Relaxed structures: Fm-3m Ca(111) on P21/m Zn3Mo2O9(001)

4 cells of Ca(111) on 1 of Zn3Mo2O9(001), with [1-21] along [010]; the film is strained by +4.2% and −1.7% in the plane and −0.3% along its normal. The learned potential PET-MAD placed the film on the substrate, for up to three pairs of terminations. DFT then relaxed up to 6 Å on each side of the interface, with the rest of the substrate held and the rest of the film rigid, and the same atoms of each slab alone.

The interface (Ca16Mo12O54Zn18), relaxed in r2SCAN+rVV10:
100
Lattice="7.0909 0 0 0 7.7214 0 0 0 44.8" pbc="T T F"
O 5.316 3.381 6.611
O 1.771 4.559 6.687
Zn 3.543 3.959 6.768
Zn 7.089 3.959 6.769
O 5.312 0.161 7.737
Zn 5.316 2.074 8.041
O 0.332 2.291 8.041
O 3.212 2.291 8.042
O 6.758 5.463 8.248
O 3.875 5.458 8.253
Zn 1.77 5.648 8.29
O 1.772 7.57 8.445
Mo 5.315 6.405 8.681
Mo 1.772 1.564 8.783
O 5.317 2.199 10.008
O 1.774 5.049 10.169
O 5.317 6.798 10.391
O 1.771 1.802 10.517
Mo 5.318 2.426 11.743
Mo 1.773 5.428 11.88
O 5.318 4.16 12.037
Zn 5.318 6.088 12.21
O 0.34 6.386 12.32
O 3.205 6.386 12.32
Zn 1.773 1.994 12.445
O 3.886 1.674 12.485
O 6.75 1.674 12.485
O 1.773 3.917 12.788
O 5.318 7.024 13.92
Zn 0 0.067 13.966
Zn 3.545 0.067 13.966
O 1.773 0.83 14.013
O 5.318 3.938 15.145
O 0.341 6.18 15.448
O 3.205 6.18 15.448
Zn 5.318 5.861 15.488
O 3.886 1.468 15.613
O 6.751 1.468 15.613
Zn 1.773 1.767 15.723
O 1.773 3.695 15.896
Mo 5.318 2.427 16.053
Mo 1.773 5.428 16.19
O 5.318 5.999 17.424
O 1.773 1.165 17.58
O 5.318 2.796 17.771
O 1.773 5.683 17.928
Mo 5.318 6.253 19.161
Mo 1.773 1.534 19.298
O 5.318 0.266 19.455
Zn 5.318 2.194 19.629
O 0.34 2.492 19.738
O 3.205 2.492 19.738
O 3.886 5.502 19.904
O 6.75 5.502 19.904
Zn 1.773 5.821 19.864
O 1.773 0.023 20.207
O 5.318 3.13 21.339
Zn 0 3.894 21.385
Zn 3.545 3.894 21.385
O 1.773 4.658 21.431
O 3.1 2.105 22.449
O 5.318 0.044 22.563
Zn 5.262 1.955 22.858
O 0.266 2.294 22.869
O 3.946 5.276 22.921
O 6.787 5.32 23.101
Zn 1.809 5.595 23.183
Mo 1.77 1.612 23.492
Mo 5.315 6.247 23.471
O 1.756 7.565 23.577
O 4.97 1.933 24.728
O 2.132 5.242 25.042
O 2.151 2.436 25.073
O 5.245 6.393 25.259
Mo 4 2.065 26.223
Zn 6.831 5.529 26.314
Zn 1.714 6.8 26.339
Mo 2.587 4.042 26.45
O 2.951 0.525 26.651
O 0.558 3.908 26.938
O 4.491 3.882 26.881
Ca 0.655 1.712 27.232
O 5.372 1.465 27.551
Ca 4.554 6.995 27.618
O 2.761 5.644 27.679
O 2.513 2.851 28.23
Ca 4.581 3.048 29.012
Ca 1.332 4.638 29.037
Ca 2.943 0.541 32.041
Ca 6.459 6.308 32.088
Ca 6.563 2.502 32.327
Ca 3.011 4.415 32.477
Ca 5.226 0.542 35.492
Ca 1.68 2.473 35.492
Ca 5.226 4.403 35.492
Ca 1.68 6.333 35.492
Ca 0.337 0.544 38.579
Ca 3.883 2.474 38.579
Ca 0.337 4.405 38.579
Ca 3.883 6.335 38.579

The strained slab of Fm-3m Ca(111) alone (Ca16), relaxed in r2SCAN+rVV10:
16
Lattice="7.0909 0 0 0 7.7214 0 0 0 22.4" pbc="T T F"
Ca 0.709 0.528 6.524
Ca 4.254 2.458 6.524
Ca 0.709 4.389 6.524
Ca 4.254 6.319 6.524
Ca 2.916 0.528 9.615
Ca 6.461 2.458 9.615
Ca 2.916 4.388 9.615
Ca 6.461 6.319 9.615
Ca 5.148 0.526 12.79
Ca 1.602 2.456 12.79
Ca 5.148 4.386 12.79
Ca 1.602 6.317 12.79
Ca 0.259 0.527 15.876
Ca 3.805 2.458 15.876
Ca 0.259 4.388 15.876
Ca 3.805 6.318 15.876

The interface (Ca16Mo12O54Zn18), relaxed in r2SCAN+rVV10:
100
Lattice="7.0909 0 0 0 7.7214 0 0 0 44.8" pbc="T T F"
O 1.774 5.267 6.636
O 5.31 1.805 6.698
O 5.32 4.227 8.14
Mo 5.317 2.444 8.255
Mo 1.773 5.644 8.274
O 0.24 6.542 8.68
O 3.308 6.542 8.681
Zn 5.317 5.953 8.85
O 3.802 1.856 9.078
O 6.835 1.854 9.071
O 1.773 4.128 9.212
Zn 1.772 2.271 9.316
Zn 3.556 0.105 10.382
Zn 7.076 0.112 10.38
O 5.318 7.033 10.446
O 1.774 0.823 10.575
O 5.316 3.938 11.643
O 3.201 6.163 11.949
Zn 5.317 5.869 12.01
O 0.345 6.164 11.95
O 3.889 1.473 12.135
O 6.748 1.477 12.131
Zn 1.773 1.754 12.275
O 1.773 3.695 12.408
Mo 5.318 2.427 12.565
Mo 1.773 5.428 12.702
O 5.318 5.999 13.936
O 1.773 1.165 14.092
O 5.318 2.796 14.283
O 1.773 5.683 14.44
Mo 5.318 6.253 15.673
Mo 1.773 1.534 15.81
O 5.318 0.266 15.967
Zn 5.318 2.194 16.141
O 0.34 2.492 16.25
O 3.205 2.492 16.25
O 3.886 5.502 16.416
O 6.75 5.502 16.416
Zn 1.773 5.821 16.376
O 1.773 0.023 16.719
O 5.318 3.13 17.851
Zn 0 3.894 17.897
Zn 3.545 3.894 17.897
O 1.773 4.658 17.943
O 5.318 0.044 19.075
Zn 5.318 1.967 19.418
O 0.341 2.286 19.378
O 3.205 2.286 19.378
O 3.886 5.296 19.544
O 6.751 5.296 19.544
Zn 1.773 5.594 19.653
O 1.773 7.522 19.827
Mo 5.318 6.254 19.984
Mo 1.773 1.534 20.121
O 5.318 2.105 21.354
O 1.773 4.992 21.511
O 5.318 6.623 21.702
O 1.773 1.789 21.858
Mo 5.318 2.359 23.092
Mo 1.773 5.361 23.229
O 4.997 4.082 23.385
Zn 5.322 5.945 23.516
O 3.157 6.442 23.465
O 0.294 6.223 23.622
O 6.837 1.616 23.722
Zn 1.76 1.917 23.843
O 1.897 3.864 24.283
O 4.191 1.722 24.561
Zn 6.879 0.151 25.108
O 5.278 6.84 25.231
Zn 3.39 7.441 25.182
O 1.67 0.581 25.274
O 0.082 4.619 26.338
Mo 1.819 4.469 26.424
O 3.011 5.906 26.417
Mo 4.544 2.153 26.504
O 6.373 1.573 26.619
O 2.576 2.737 26.583
Zn 5.323 5.868 26.966
Zn 1.334 1.224 27.182
O 4.803 3.774 27.294
O 3.972 0.851 27.695
O 1.802 4.598 28.425
Ca 2.777 6.657 28.577
Ca 6.674 4.004 28.694
Ca 6.022 0.583 28.805
Ca 3.28 2.919 29.02
O 5.428 2.492 29.796
Ca 5.275 2.517 31.908
Ca 1.678 0.687 32.072
Ca 5.158 6.35 32.093
Ca 1.668 4.63 32.158
Ca 3.884 0.652 35.27
Ca 0.339 2.582 35.27
Ca 3.884 4.512 35.27
Ca 0.339 6.443 35.27
Ca 6.087 0.653 38.357
Ca 2.541 2.584 38.357
Ca 6.087 4.514 38.357
Ca 2.541 6.444 38.357
